Relaxed crystal structures

Be2Ga3BO8 (R3), relaxed in r2SCAN:
{"group": "R3", "cell": {"a": 12.974, "c": 8.649}, "sites": [["Be", "9b", 0.2029, 0.9917, 0.75], ["Be", "9b", 0.8149, 0.0201, 0.266], ["Ga", "9b", 0.2, 0.9783, 0.103], ["Ga", "9b", 0.8122, 0.0191, 0.5783], ["Ga", "9b", 0.8044, 0.0118, 0.9257], ["B", "9b", 0.193, 0.978, 0.4245], ["O", "9b", 0.1976, 0.1103, 0.7554], ["O", "9b", 0.7886, 0.8796, 0.2886], ["O", "9b", 0.3417, 0.0224, 0.7516], ["O", "9b", 0.6785, -0.0015, 0.2639], ["O", "9b", 0.1387, 0.9188, 0.9095], ["O", "9b", 0.8961, 0.1081, 0.4111], ["O", "9b", 0.1355, 0.9229, 0.5748], ["O", "9b", 0.8807, 0.0784, 0.1068]]}

ZnGaBO4 (R3), relaxed in r2SCAN:
{"group": "R3", "cell": {"a": 13.244, "c": 8.812}, "sites": [["Zn", "9b", 0.1939, 0.9874, 0.75], ["Zn", "9b", 0.8094, 0.0247, 0.2401], ["Ga", "9b", 0.1928, 0.9753, 0.0827], ["Ga", "9b", 0.8026, 0.0069, 0.5785], ["B", "9b", 0.1974, 0.9916, 0.4147], ["B", "9b", 0.8051, 0.0161, 0.9107], ["O", "9b", 0.1987, 0.1345, 0.7664], ["O", "9b", 0.8037, 0.8711, 0.2737], ["O", "9b", 0.3531, 0.0202, 0.7417], ["O", "9b", 0.6579, 0.0143, 0.2461], ["O", "9b", 0.1057, 0.8878, 0.9216], ["O", "9b", 0.8858, 0.1077, 0.4237], ["O", "9b", 0.1319, 0.9294, 0.5494], ["O", "9b", 0.877, 0.0878, 0.0426]]}

BeGaBO4 (I-4), relaxed in r2SCAN:
{"group": "I-4", "cell": {"a": 3.756, "c": 8.541}, "sites": [["B", "2a", 0, 0, 0], ["Be", "2b", 0, 0, 0.5], ["Ga", "2c", 0, 0.5, 0.25], ["O", "8g", 0.2293, 0.2329, 0.0998]]}

BeGaBO4 (I-4), relaxed in r2SCAN:
{"group": "I-4", "cell": {"a": 4.021, "c": 7.413}, "sites": [["B", "2a", 0, 0, 0], ["Ga", "2b", 0, 0, 0.5], ["Be", "2c", 0, 0.5, 0.25], ["O", "8g", 0.183, 0.2381, 0.1173]]}

BeGaBO4 (I-4), relaxed in r2SCAN:
{"group": "I-4", "cell": {"a": 4.208, "c": 6.916}, "sites": [["Be", "2a", 0, 0, 0], ["Ga", "2b", 0, 0, 0.5], ["B", "2c", 0, 0.5, 0.25], ["O", "8g", 0.1808, 0.2773, 0.1282]]}
